Relaxed structures from a DFT study of interstitial Na at the Si core of the basal 90° Shockley partial in SiC (P63mc)

They can include metastable forms and reference structures, such as a clean host or a free molecule. Learned potentials proposed many of the starting structures, and made any amorphous part.

The defect in the dipole's cell (C448NaSi448, charge +3), relaxed in r2SCAN with forces of up to 0.17 eV/Å left:
897
Lattice="19.5527 -20.1928 -1.5565 17.7566 20.1928 1.5522 0 0 12.3107" pbc="T T T"
Si 8.975 -2.384 -0.186
C 8.89 -5.502 -0.064
C 17.585 -17.964 -0.011
Si 19.381 -17.338 -0.007
C 19.458 -15.448 -0.01
Si 15.945 -14.788 -0.011
Si 21.248 -14.822 -0.011
C 15.97 -12.903 -0.011
C 21.284 -12.921 -0.013
Si 14.207 -12.269 -0.011
Si 19.514 -12.286 -0.012
Si 24.854 -12.313 -0.02
C 14.204 -10.4 -0.012
C 19.52 -10.396 -0.011
C 24.865 -10.399 -0.015
Si 12.429 -9.785 -0.014
Si 17.742 -9.764 -0.011
Si 23.083 -9.76 -0.013
Si 28.434 -9.769 -0.018
C 12.411 -7.914 -0.019
C 17.719 -7.872 -0.01
C 23.074 -7.847 -0.011
C 28.444 -7.832 -0.013
Si 8.883 -7.349 -0.035
Si 14.17 -7.28 -0.012
Si 19.486 -7.243 -0.01
Si 24.854 -7.21 -0.011
Si 30.241 -7.221 -0.019
C 14.129 -5.404 -0.009
C 19.433 -5.351 -0.008
C 24.824 -5.291 -0.006
C 30.273 -5.294 -0.024
Si 10.645 -4.884 -0.02
Si 5.412 -4.81 -0.021
Si 15.872 -4.748 -0.006
Si 21.194 -4.711 -0.009
Si 32.114 -4.734 -0.013
Si 26.61 -4.645 0.027
C 10.653 -3.054 -0.009
C 5.493 -2.924 -0.019
C 15.772 -2.856 0.001
C 21.08 -2.812 -0.01
C 32.258 -2.828 -0.013
Si 13.986 -2.253 0.003
Si 3.795 -2.237 0.011
Si 19.255 -2.199 -0.004
Si 30.535 -2.222 -0.025
Si 24.608 -2.121 0.017
C 13.785 -0.366 0.028
C 19.05 -0.312 0
C 36.012 -0.306 -0.004
C 26.541 -2.694 0.087
C 4.057 -0.345 0.071
Si 5.938 0.246 0.123
Si 11.99 0.23 0.071
Si 27.035 0.632 0.434
Si 9.407 0.206 1.201
C 8.073 -3.026 1.362
Si 24.988 0.556 1.437
C 8.968 2.096 1.413
C 20.235 -17.98 1.534
C 22.122 -15.465 1.529
C 16.807 -15.431 1.527
Si 23.924 -14.851 1.522
Si 18.59 -14.804 1.527
C 13.325 -12.881 1.528
C 18.623 -12.912 1.527
C 23.954 -12.939 1.521
Si 16.858 -12.277 1.527
Si 22.18 -12.296 1.525
C 11.549 -10.407 1.526
C 16.859 -10.397 1.527
C 22.19 -10.395 1.526
C 27.54 -10.41 1.52
Si 9.772 -9.801 1.524
Si 15.084 -9.773 1.527
Si 20.408 -9.763 1.528
Si 25.76 -9.761 1.523
C 9.764 -7.94 1.511
C 15.062 -7.892 1.525
C 20.389 -7.863 1.529
C 25.762 -7.833 1.527
Si 11.529 -7.321 1.526
Si 16.822 -7.256 1.529
Si 22.163 -7.231 1.529
Si 27.55 -7.201 1.531
C 6.258 -5.454 1.515
C 11.508 -5.462 1.528
C 16.771 -5.371 1.532
C 22.115 -5.332 1.531
C 27.558 -5.268 1.542
Si 8.031 -4.874 1.456
Si 13.24 -4.785 1.529
Si 18.522 -4.727 1.532
Si 23.884 -4.686 1.532
Si 29.389 -4.672 1.527
C 2.894 -2.87 1.542
C 13.166 -2.895 1.541
C 18.41 -2.832 1.536
C 23.764 -2.785 1.539
C 29.467 -2.753 1.518
Si 6.375 -2.356 1.526
Si 11.395 -2.309 1.525
Si 16.605 -2.217 1.542
Si 21.921 -2.178 1.536
Si 33.157 -2.184 1.544
C 21.682 -0.292 1.536
C 33.371 -0.287 1.514
Si 19.878 0.332 1.543
Si 35.182 0.341 1.533
Si 29.965 0.427 1.541
C 19.719 2.222 1.544
Si 5.187 2.799 1.544
Si 10.753 2.758 1.515
Si 16.149 2.823 1.547
Si 21.455 2.874 1.544
Si 31.872 2.908 1.542
C 5.25 4.698 1.535
C 10.688 4.66 1.53
C 16.067 4.713 1.543
C 21.393 4.753 1.548
C 31.923 4.783 1.543
Si 7.059 5.307 1.508
Si 12.469 5.314 1.539
Si 17.834 5.357 1.544
Si 28.424 5.472 1.549
C 7.078 7.229 1.526
C 12.444 7.226 1.54
C 17.798 7.251 1.544
C 23.117 7.288 1.549
C 28.425 7.327 1.543
Si 10.655 7.849 1.537
Si 16.012 7.868 1.543
Si 21.338 7.893 1.546
Si 26.649 7.926 1.549
C 10.659 9.77 1.54
C 16.008 9.763 1.543
C 21.328 9.768 1.543
C 26.643 9.781 1.539
Si 14.231 10.395 1.543
Si 19.557 10.397 1.544
Si 24.866 10.389 1.54
C 14.255 12.304 1.545
C 19.573 12.288 1.544
C 24.866 12.254 1.535
Si 16.045 12.923 1.545
Si 21.349 12.9 1.542
C 16.102 14.821 1.548
C 21.392 14.782 1.543
Si 17.901 15.447 1.549
C 11.155 -0.42 1.592
C 1.348 -0.317 1.552
C 16.392 -0.331 1.561
Si 3.16 0.305 1.568
Si 14.566 0.286 1.584
C 3.356 2.195 1.551
C 14.381 2.178 1.551
C 30.089 2.299 1.556
C 24.891 2.405 1.561
Si 26.643 3.029 1.612
C 26.658 4.865 1.577
Si 23.138 5.416 1.554
C 18.014 17.346 1.555
Si 16.271 17.99 1.552
Si 27.627 -2.132 1.651
C 28.126 -0.215 1.728
C 6.747 -0.521 1.758
C 8.278 -0.524 2.471
Si 8.809 -2.355 2.905
Si 8.883 -7.336 3.045
C 8.879 -5.477 3.019
Si 10.618 -4.829 3.049
Si 24.66 -2.129 3.047
C 24.388 -0.242 3.014
C 30.803 -0.25 3.031
Si 7.945 2.72 2.971
C 7.955 4.642 3.025
C 17.577 -17.964 3.066
Si 19.375 -17.337 3.07
C 19.454 -15.448 3.067
Si 15.954 -14.777 3.067
Si 21.246 -14.821 3.066
C 15.976 -12.897 3.067
C 21.282 -12.92 3.064
Si 14.21 -12.271 3.068
Si 19.513 -12.287 3.066
Si 24.856 -12.315 3.057
C 14.206 -10.403 3.066
C 19.519 -10.396 3.067
C 24.867 -10.4 3.062
Si 12.432 -9.79 3.064
Si 17.741 -9.766 3.067
Si 23.084 -9.761 3.065
Si 28.434 -9.768 3.062
C 12.417 -7.924 3.059
C 17.718 -7.874 3.067
C 23.075 -7.847 3.067
C 28.444 -7.834 3.07
Si 14.172 -7.281 3.063
Si 19.486 -7.244 3.068
Si 24.855 -7.211 3.067
Si 30.238 -7.217 3.072
C 14.131 -5.405 3.064
C 19.432 -5.353 3.071
C 24.828 -5.293 3.067
C 30.265 -5.29 3.079
Si 5.413 -4.816 3.064
Si 15.871 -4.746 3.07
Si 21.193 -4.713 3.07
Si 32.094 -4.708 3.072
Si 26.615 -4.647 3.076
C 5.499 -2.938 3.073
C 10.575 -2.935 3.056
C 15.768 -2.853 3.078
C 21.075 -2.816 3.074
C 32.187 -2.802 3.075
C 26.557 -2.703 3.088
Si 3.79 -2.247 3.081
Si 13.976 -2.247 3.085
Si 19.254 -2.201 3.077
Si 30.416 -2.125 3.073
C 13.698 -0.365 3.14
C 3.975 -0.349 3.11
C 19.048 -0.315 3.079
C 36.009 -0.304 3.079
Si 5.771 0.243 3.146
Si 0.517 0.324 3.096
Si 17.24 0.313 3.089
Si 22.525 0.367 3.058
Si 32.577 0.372 3.061
C 6.07 2.132 3.067
C 11.662 2.121 3.086
C 17.068 2.205 3.084
C 22.345 2.25 3.086
C 32.711 2.257 3.078
C 27.523 2.385 3.148
Si 2.495 2.833 3.093
Si 13.451 2.783 3.09
Si 18.818 2.847 3.081
Si 34.495 2.878 3.078
Si 24.051 2.951 3.11
Si 29.278 3.013 3.092
C 13.376 4.681 3.081
C 18.739 4.731 3.083
C 24.025 4.812 3.106
C 29.298 4.854 3.083
Si 9.76 5.278 3.064
Si 15.155 5.335 3.083
Si 20.494 5.38 3.085
Si 31.073 5.445 3.082
Si 25.774 5.463 3.112
C 9.758 7.207 3.074
C 15.122 7.238 3.082
C 20.463 7.265 3.084
C 25.767 7.32 3.093
Si 7.979 7.859 3.068
Si 13.333 7.857 3.081
Si 18.681 7.88 3.083
Si 23.99 7.913 3.088
Si 29.311 7.928 3.082
C 13.333 9.765 3.082
C 18.673 9.766 3.082
C 23.982 9.775 3.081
Si 11.555 10.41 3.08
Si 16.899 10.396 3.082
Si 22.21 10.395 3.081
C 11.572 12.338 3.083
C 16.921 12.296 3.084
C 22.217 12.273 3.08
Si 13.374 12.935 3.086
Si 18.703 12.916 3.084
Si 23.991 12.872 3.074
C 13.424 14.838 3.09
C 18.758 14.808 3.087
Si 20.544 15.427 3.084
Si 15.237 15.457 3.089
C 15.351 17.36 3.095
Si 18.919 17.978 3.096
Si 11.819 0.221 3.187
Si 27.854 0.584 3.43
Si 8.342 0.215 4.293
C 8.059 -3.005 4.495
Si 29.994 0.55 4.502
C 8.796 2.083 4.503
C 20.233 -17.978 4.607
C 22.121 -15.464 4.603
C 16.805 -15.434 4.606
Si 18.588 -14.806 4.607
Si 23.923 -14.849 4.596
C 13.322 -12.887 4.607
C 18.623 -12.913 4.606
C 23.954 -12.939 4.596
Si 16.858 -12.278 4.606
Si 22.18 -12.296 4.602
C 11.549 -10.407 4.603
C 16.859 -10.397 4.606
C 22.19 -10.395 4.603
C 27.539 -10.412 4.597
Si 9.773 -9.802 4.599
Si 15.084 -9.771 4.605
Si 20.408 -9.762 4.605
Si 25.76 -9.761 4.601
C 9.765 -7.942 4.584
C 15.061 -7.89 4.604
C 20.391 -7.861 4.606
C 25.76 -7.833 4.605
Si 11.528 -7.319 4.589
Si 16.821 -7.256 4.606
Si 22.166 -7.229 4.606
Si 27.544 -7.194 4.61
C 6.259 -5.46 4.597
C 11.507 -5.456 4.581
C 16.769 -5.371 4.609
C 22.123 -5.327 4.608
C 27.535 -5.252 4.62
Si 8.023 -4.865 4.556
Si 13.247 -4.796 4.603
Si 18.52 -4.729 4.61
Si 23.897 -4.679 4.606
Si 29.34 -4.621 4.605
C 2.897 -2.865 4.622
C 13.18 -2.917 4.613
C 18.405 -2.835 4.613
C 23.806 -2.768 4.602
C 29.336 -2.634 4.599
Si 11.414 -2.362 4.625
Si 6.379 -2.296 4.609
Si 16.604 -2.218 4.617
Si 21.939 -2.18 4.607
Si 33.135 -2.181 4.61
C 1.365 -0.318 4.642
C 16.403 -0.331 4.625
C 21.702 -0.295 4.594
C 33.361 -0.286 4.608
Si 14.59 0.288 4.641
Si 19.881 0.332 4.611
Si 35.173 0.341 4.618
Si 25.108 0.403 4.589
C 3.37 2.189 4.635
C 14.396 2.18 4.624
C 19.717 2.221 4.621
C 24.955 2.291 4.631
C 30.136 2.39 4.623
Si 10.683 2.685 4.599
Si 5.207 2.784 4.628
Si 16.156 2.826 4.622
Si 21.452 2.874 4.621
Si 31.899 2.945 4.619
C 10.655 4.62 4.61
C 5.257 4.688 4.615
C 16.07 4.714 4.621
C 21.391 4.754 4.625
C 26.661 4.84 4.65
C 31.939 4.809 4.619
Si 7.066 5.293 4.587
Si 12.451 5.294 4.616
Si 17.836 5.359 4.621
Si 23.133 5.426 4.632
Si 28.424 5.46 4.631
C 7.081 7.221 4.603
C 12.436 7.215 4.618
C 17.799 7.252 4.622
C 23.114 7.294 4.628
C 28.425 7.32 4.623
Si 10.653 7.85 4.614
Si 16.013 7.869 4.62
Si 21.336 7.896 4.624
Si 26.65 7.925 4.628
C 10.658 9.771 4.617
C 16.009 9.764 4.621
C 21.328 9.769 4.621
C 26.643 9.779 4.617
Si 14.232 10.398 4.621
Si 19.557 10.397 4.621
Si 24.868 10.391 4.618
C 14.256 12.306 4.624
C 19.573 12.287 4.622
C 24.867 12.258 4.612
Si 16.046 12.924 4.624
Si 21.348 12.899 4.62
C 16.102 14.822 4.627
C 21.391 14.78 4.621
Si 17.901 15.448 4.627
C 18.014 17.348 4.635
Si 16.27 17.991 4.635
Si 27.386 -2.081 4.667
C 6.596 -0.401 4.688
Si 3.188 0.3 4.668
Si 26.66 2.991 4.674
C 11.024 -0.533 4.836
C 26.888 -0.236 4.769
C 9.484 -0.553 5.513
Si 8.975 -2.384 5.97
C 17.582 -17.965 6.141
Si 19.379 -17.338 6.146
C 19.457 -15.448 6.145
Si 15.944 -14.789 6.145
Si 21.248 -14.822 6.144
C 15.97 -12.904 6.144
C 21.284 -12.921 6.142
Si 14.207 -12.269 6.144
Si 19.514 -12.287 6.143
Si 24.854 -12.313 6.135
C 14.204 -10.4 6.143
C 19.52 -10.396 6.143
C 24.865 -10.4 6.14
Si 12.429 -9.785 6.142
Si 17.742 -9.764 6.144
Si 23.083 -9.76 6.142
Si 28.434 -9.77 6.137
C 12.411 -7.914 6.136
C 17.719 -7.873 6.144
C 23.074 -7.847 6.145
C 28.444 -7.837 6.142
Si 8.883 -7.349 6.12
Si 14.17 -7.28 6.143
Si 19.486 -7.244 6.145
Si 24.855 -7.21 6.145
Si 30.237 -7.218 6.135
C 8.89 -5.501 6.092
C 14.128 -5.405 6.146
C 19.432 -5.352 6.147
C 24.827 -5.29 6.149
C 30.262 -5.291 6.13
Si 10.645 -4.884 6.136
Si 5.412 -4.81 6.134
Si 15.871 -4.748 6.149
Si 21.193 -4.713 6.145
Si 32.086 -4.699 6.141
C 10.653 -3.054 6.146
C 5.495 -2.925 6.136
C 21.076 -2.814 6.142
C 32.164 -2.786 6.138
Si 19.253 -2.201 6.149
Si 30.378 -2.121 6.124
C 24.275 -0.259 6.113
C 36.014 -0.306 6.149
C 30.641 -0.223 6.084
Si 22.486 0.366 6.14
Si 32.517 0.377 6.129
C 11.688 2.122 6.142
Si 7.956 2.724 6.09
C 7.959 4.645 6.125
Si 9.76 5.281 6.144
Si 7.979 7.859 6.145
Si 26.616 -4.638 6.177
C 15.771 -2.857 6.156
C 26.565 -2.692 6.232
Si 13.985 -2.253 6.158
Si 3.796 -2.237 6.166
Si 24.645 -2.135 6.164
C 13.783 -0.366 6.183
C 4.059 -0.345 6.226
C 19.051 -0.314 6.155
Si 11.989 0.23 6.226
Si 0.51 0.325 6.168
Si 17.231 0.312 6.167
C 6.101 2.141 6.184
C 17.065 2.204 6.164
C 22.347 2.25 6.158
C 32.699 2.257 6.156
C 27.514 2.357 6.224
Si 2.492 2.836 6.167
Si 13.463 2.795 6.154
Si 18.817 2.845 6.161
Si 24.062 2.943 6.154
Si 34.491 2.874 6.158
Si 29.273 2.966 6.177
C 13.381 4.688 6.156
C 18.738 4.73 6.161
C 24.028 4.803 6.164
C 29.292 4.825 6.169
Si 15.157 5.338 6.157
Si 20.493 5.379 6.163
Si 31.066 5.434 6.16
Si 25.779 5.453 6.182
C 9.759 7.209 6.151
C 15.124 7.24 6.158
C 20.462 7.264 6.162
C 25.769 7.313 6.169
Si 13.334 7.856 6.156
Si 18.68 7.88 6.161
Si 23.991 7.911 6.165
Si 29.311 7.928 6.16
C 13.334 9.763 6.157
C 18.673 9.766 6.16
C 23.984 9.773 6.158
Si 11.557 10.407 6.157
Si 16.899 10.396 6.16
Si 22.21 10.394 6.159
C 11.576 12.33 6.16
C 16.922 12.296 6.162
C 22.218 12.272 6.158
Si 13.373 12.94 6.162
Si 18.703 12.917 6.162
Si 23.992 12.869 6.153
C 13.421 14.846 6.165
C 18.758 14.808 6.164
Si 20.545 15.43 6.163
Si 15.232 15.46 6.165
C 15.339 17.363 6.169
Si 18.922 17.979 6.176
Si 5.938 0.246 6.278
Si 27.199 0.554 6.489
Si 9.407 0.206 7.357
C 8.073 -3.026 7.517
Si 8.031 -4.874 7.612
Si 25.035 0.54 7.601
C 8.968 2.096 7.568
C 20.235 -17.98 7.688
C 22.122 -15.465 7.684
C 16.808 -15.431 7.683
Si 23.924 -14.851 7.677
Si 18.59 -14.804 7.682
C 13.325 -12.88 7.684
C 18.624 -12.911 7.682
C 23.954 -12.94 7.676
Si 16.859 -12.277 7.682
Si 22.18 -12.297 7.68
C 11.548 -10.407 7.682
C 16.859 -10.397 7.682
C 22.19 -10.396 7.681
C 27.54 -10.411 7.676
Si 9.772 -9.801 7.679
Si 15.084 -9.773 7.682
Si 20.407 -9.764 7.683
Si 25.76 -9.763 7.678
C 9.764 -7.94 7.666
C 15.062 -7.892 7.681
C 20.388 -7.864 7.684
C 25.761 -7.837 7.682
Si 11.529 -7.321 7.681
Si 16.822 -7.256 7.684
Si 22.162 -7.233 7.683
Si 27.549 -7.206 7.684
C 6.258 -5.454 7.671
C 11.508 -5.462 7.684
C 16.77 -5.371 7.687
C 22.113 -5.335 7.685
C 27.556 -5.279 7.692
Si 13.24 -4.785 7.684
Si 18.521 -4.728 7.687
Si 23.88 -4.691 7.682
Si 29.385 -4.673 7.684
C 2.894 -2.87 7.696
C 13.166 -2.895 7.697
C 18.408 -2.834 7.69
C 23.756 -2.788 7.674
C 29.449 -2.762 7.685
Si 6.375 -2.356 7.681
Si 11.395 -2.309 7.681
Si 16.603 -2.217 7.697
Si 21.919 -2.182 7.681
Si 33.129 -2.183 7.678
Si 27.651 -2.115 7.734
C 11.155 -0.42 7.748
C 1.349 -0.318 7.705
C 16.389 -0.331 7.714
C 21.691 -0.295 7.682
C 33.367 -0.286 7.655
Si 3.16 0.305 7.723
Si 14.565 0.286 7.739
Si 19.879 0.332 7.693
Si 35.179 0.34 7.68
Si 29.933 0.414 7.666
C 3.356 2.195 7.706
C 14.38 2.178 7.706
C 19.721 2.222 7.698
C 30.083 2.294 7.712
C 24.918 2.378 7.714
Si 5.187 2.798 7.699
Si 10.753 2.757 7.671
Si 16.148 2.823 7.702
Si 21.458 2.875 7.698
Si 31.867 2.905 7.699
C 5.25 4.698 7.69
C 10.688 4.66 7.686
C 16.066 4.713 7.698
C 21.393 4.753 7.702
C 26.665 4.845 7.73
C 31.922 4.782 7.699
Si 7.059 5.307 7.663
Si 12.469 5.314 7.695
Si 17.833 5.358 7.699
Si 23.139 5.412 7.708
Si 28.426 5.469 7.704
C 7.078 7.229 7.681
C 12.444 7.225 7.696
C 17.797 7.251 7.699
C 23.117 7.285 7.703
C 28.424 7.326 7.698
Si 10.655 7.849 7.692
Si 16.011 7.869 7.698
Si 21.338 7.892 7.701
Si 26.649 7.925 7.704
C 10.659 9.769 7.695
C 16.008 9.764 7.699
C 21.329 9.767 7.698
C 26.644 9.781 7.694
Si 14.231 10.397 7.698
Si 19.558 10.397 7.699
Si 24.867 10.389 7.696
C 14.254 12.307 7.699
C 19.574 12.287 7.699
C 24.866 12.254 7.69
Si 16.045 12.924 7.7
Si 21.35 12.9 7.697
C 16.101 14.822 7.703
C 21.393 14.782 7.698
Si 17.899 15.447 7.704
C 18.01 17.346 7.71
Si 16.265 17.99 7.706
Si 26.667 3 7.763
C 6.747 -0.521 7.914
C 28.129 -0.244 7.874
C 8.278 -0.525 8.627
Si 8.809 -2.355 9.06
C 30.817 -0.253 9.147
Si 7.945 2.72 9.126
C 17.581 -17.964 9.221
Si 19.377 -17.337 9.224
C 19.455 -15.447 9.222
Si 15.958 -14.773 9.223
Si 21.246 -14.821 9.221
C 15.978 -12.894 9.223
C 21.283 -12.92 9.219
Si 14.21 -12.271 9.224
Si 19.513 -12.286 9.221
Si 24.856 -12.315 9.213
C 14.206 -10.402 9.222
C 19.519 -10.396 9.222
C 24.866 -10.401 9.218
Si 12.432 -9.79 9.22
Si 17.741 -9.766 9.222
Si 23.082 -9.763 9.22
Si 28.434 -9.769 9.217
C 12.417 -7.924 9.214
C 17.718 -7.874 9.223
C 23.072 -7.85 9.222
C 28.443 -7.835 9.225
Si 8.883 -7.336 9.2
Si 14.172 -7.281 9.218
Si 19.485 -7.244 9.223
Si 24.851 -7.216 9.221
Si 30.24 -7.222 9.224
C 8.879 -5.477 9.175
C 14.132 -5.405 9.219
C 19.431 -5.353 9.226
C 24.82 -5.301 9.22
C 30.269 -5.303 9.229
Si 5.413 -4.816 9.22
Si 10.618 -4.829 9.204
Si 15.871 -4.746 9.226
Si 21.192 -4.714 9.224
Si 26.605 -4.666 9.21
Si 32.096 -4.711 9.224
C 5.499 -2.938 9.228
C 10.575 -2.935 9.211
C 15.768 -2.853 9.234
C 21.075 -2.817 9.224
C 32.196 -2.805 9.23
C 26.509 -2.726 9.162
Si 3.79 -2.247 9.236
Si 13.976 -2.247 9.241
Si 19.253 -2.201 9.229
Si 24.628 -2.135 9.181
Si 30.424 -2.137 9.217
C 19.045 -0.315 9.228
C 36.01 -0.304 9.228
C 24.382 -0.246 9.16
Si 0.517 0.324 9.248
Si 17.239 0.313 9.241
Si 22.517 0.367 9.207
Si 32.588 0.369 9.199
C 6.07 2.132 9.223
C 11.662 2.12 9.242
C 17.067 2.205 9.238
C 22.348 2.25 9.237
C 32.714 2.257 9.232
Si 2.495 2.833 9.248
Si 13.451 2.783 9.245
Si 18.817 2.848 9.235
Si 34.498 2.878 9.232
Si 29.281 3.016 9.245
C 7.955 4.642 9.181
C 13.376 4.681 9.236
C 18.738 4.732 9.237
C 29.299 4.856 9.238
Si 9.76 5.277 9.22
Si 15.154 5.335 9.238
Si 20.493 5.38 9.239
Si 31.074 5.446 9.237
C 9.759 7.207 9.229
C 15.122 7.238 9.237
C 20.462 7.265 9.239
C 25.768 7.315 9.245
Si 7.979 7.858 9.223
Si 13.333 7.856 9.236
Si 18.68 7.88 9.238
Si 23.991 7.912 9.241
Si 29.31 7.927 9.238
C 13.333 9.764 9.237
C 18.673 9.766 9.237
C 23.983 9.773 9.235
Si 11.555 10.41 9.234
Si 16.899 10.397 9.237
Si 22.21 10.394 9.237
C 11.572 12.337 9.235
C 16.922 12.296 9.238
C 22.218 12.272 9.235
Si 13.371 12.942 9.236
Si 18.703 12.916 9.238
Si 23.991 12.872 9.229
C 13.417 14.848 9.236
C 18.758 14.807 9.24
Si 20.545 15.427 9.239
Si 15.231 15.46 9.24
C 15.336 17.363 9.241
Si 18.92 17.978 9.248
C 13.698 -0.365 9.296
C 3.975 -0.349 9.266
Si 5.771 0.243 9.302
Si 11.819 0.221 9.343
C 27.532 2.373 9.314
Si 24.058 2.942 9.263
C 24.028 4.804 9.255
Si 25.777 5.456 9.262
Si 27.863 0.57 9.615
Si 8.342 0.215 10.449
Si 30.073 0.591 10.603
C 9.765 -7.942 10.739
Si 11.528 -7.319 10.744
C 11.507 -5.456 10.737
Si 8.022 -4.865 10.711
C 8.059 -3.005 10.65
C 29.39 -2.684 10.745
Si 27.2 -2.155 10.738
Si 33.166 -2.185 10.748
C 21.682 -0.294 10.739
C 8.796 2.083 10.658
Si 7.066 5.293 10.743
C 20.234 -17.978 10.763
C 22.121 -15.463 10.759
C 16.809 -15.432 10.762
Si 18.591 -14.805 10.763
Si 23.923 -14.849 10.752
C 13.321 -12.887 10.762
C 18.624 -12.912 10.761
C 23.954 -12.939 10.752
Si 16.859 -12.276 10.762
Si 22.18 -12.297 10.757
C 11.549 -10.407 10.758
C 16.859 -10.396 10.762
C 22.19 -10.396 10.759
C 27.539 -10.412 10.753
Si 9.773 -9.802 10.754
Si 15.084 -9.771 10.76
Si 20.408 -9.763 10.76
Si 25.76 -9.761 10.757
C 15.061 -7.89 10.759
C 20.39 -7.861 10.762
C 25.76 -7.833 10.761
Si 16.822 -7.255 10.762
Si 22.165 -7.23 10.761
Si 27.544 -7.193 10.763
C 6.258 -5.46 10.752
C 16.769 -5.371 10.764
C 22.12 -5.327 10.763
C 27.533 -5.244 10.771
Si 13.247 -4.796 10.758
Si 18.521 -4.728 10.765
Si 23.893 -4.682 10.761
Si 29.353 -4.634 10.751
C 2.896 -2.864 10.776
C 13.181 -2.917 10.769
C 18.408 -2.834 10.769
C 23.798 -2.769 10.752
Si 11.414 -2.362 10.781
Si 6.379 -2.296 10.764
Si 16.605 -2.217 10.772
Si 21.93 -2.178 10.758
C 6.596 -0.401 10.843
C 1.362 -0.318 10.796
C 16.404 -0.331 10.78
C 33.373 -0.288 10.755
Si 3.187 0.3 10.823
Si 14.591 0.288 10.796
Si 19.874 0.332 10.76
Si 35.18 0.341 10.768
Si 25.068 0.404 10.752
C 3.37 2.189 10.79
C 14.396 2.181 10.779
C 19.714 2.221 10.773
C 24.945 2.293 10.792
C 30.152 2.412 10.776
Si 10.683 2.685 10.754
Si 5.207 2.784 10.783
Si 16.157 2.826 10.777
Si 21.449 2.874 10.775
Si 26.652 2.992 10.829
Si 31.913 2.956 10.776
C 10.655 4.619 10.765
C 5.257 4.688 10.77
C 16.071 4.714 10.776
C 21.39 4.754 10.778
C 26.658 4.841 10.803
C 31.945 4.816 10.775
Si 12.451 5.294 10.772
Si 17.836 5.359 10.776
Si 23.132 5.426 10.783
Si 28.423 5.459 10.787
C 7.081 7.221 10.759
C 12.436 7.214 10.773
C 17.799 7.252 10.777
C 23.114 7.294 10.78
C 28.424 7.319 10.779
Si 10.653 7.85 10.769
Si 16.013 7.869 10.775
Si 21.336 7.895 10.778
Si 26.65 7.924 10.781
C 10.659 9.77 10.772
C 16.009 9.764 10.775
C 21.327 9.769 10.776
C 26.643 9.778 10.771
Si 14.232 10.397 10.774
Si 19.557 10.397 10.776
Si 24.868 10.39 10.773
C 14.255 12.306 10.773
C 19.573 12.287 10.777
C 24.867 12.258 10.767
Si 16.046 12.924 10.776
Si 21.348 12.899 10.775
C 16.102 14.822 10.777
C 21.391 14.78 10.776
Si 17.901 15.447 10.779
C 18.014 17.348 10.785
Si 16.27 17.991 10.779
C 26.827 -0.235 10.935
C 11.024 -0.533 10.991
C 9.484 -0.553 11.669
Na 28.674 -0.908 12.002
C 30.723 -0.226 12.242
Si 7.956 2.724 12.246
C 24.214 -0.258 12.266
Si 0.51 0.326 12.324
Si 17.232 0.313 12.323
Si 22.46 0.359 12.29
Si 32.548 0.38 12.285
C 6.101 2.141 12.339
C 11.688 2.122 12.297
C 17.065 2.204 12.319
C 22.335 2.25 12.311
C 32.712 2.261 12.312
Si 2.492 2.837 12.323
Si 13.463 2.795 12.309
Si 18.816 2.845 12.316
Si 34.498 2.876 12.314
Si 24.045 2.952 12.312
Si 29.265 2.961 12.335
C 7.959 4.645 12.28
C 13.382 4.688 12.311
C 18.739 4.73 12.316
C 24.023 4.811 12.316
C 29.29 4.823 12.324
Si 9.76 5.281 12.299
Si 15.158 5.338 12.313
Si 20.494 5.379 12.318
Si 31.066 5.435 12.316
Si 25.774 5.458 12.335
C 9.759 7.21 12.307
C 15.124 7.239 12.314
C 20.463 7.264 12.317
C 25.767 7.316 12.323
Si 7.979 7.859 12.301
Si 13.334 7.855 12.311
Si 18.681 7.88 12.316
Si 23.99 7.912 12.319
Si 29.31 7.929 12.315
C 13.335 9.763 12.312
C 18.673 9.766 12.315
C 23.983 9.774 12.313
Si 11.557 10.406 12.312
Si 16.899 10.396 12.315
Si 22.21 10.394 12.314
C 11.578 12.327 12.314
C 16.921 12.296 12.316
C 22.218 12.272 12.313
Si 13.376 12.932 12.313
Si 18.703 12.917 12.316
Si 23.992 12.869 12.308
C 13.43 14.835 12.313
C 18.757 14.809 12.318
Si 20.545 15.43 12.318
Si 15.24 15.456 12.317
C 15.357 17.358 12.318
Si 18.921 17.979 12.329
C 27.496 2.381 12.388
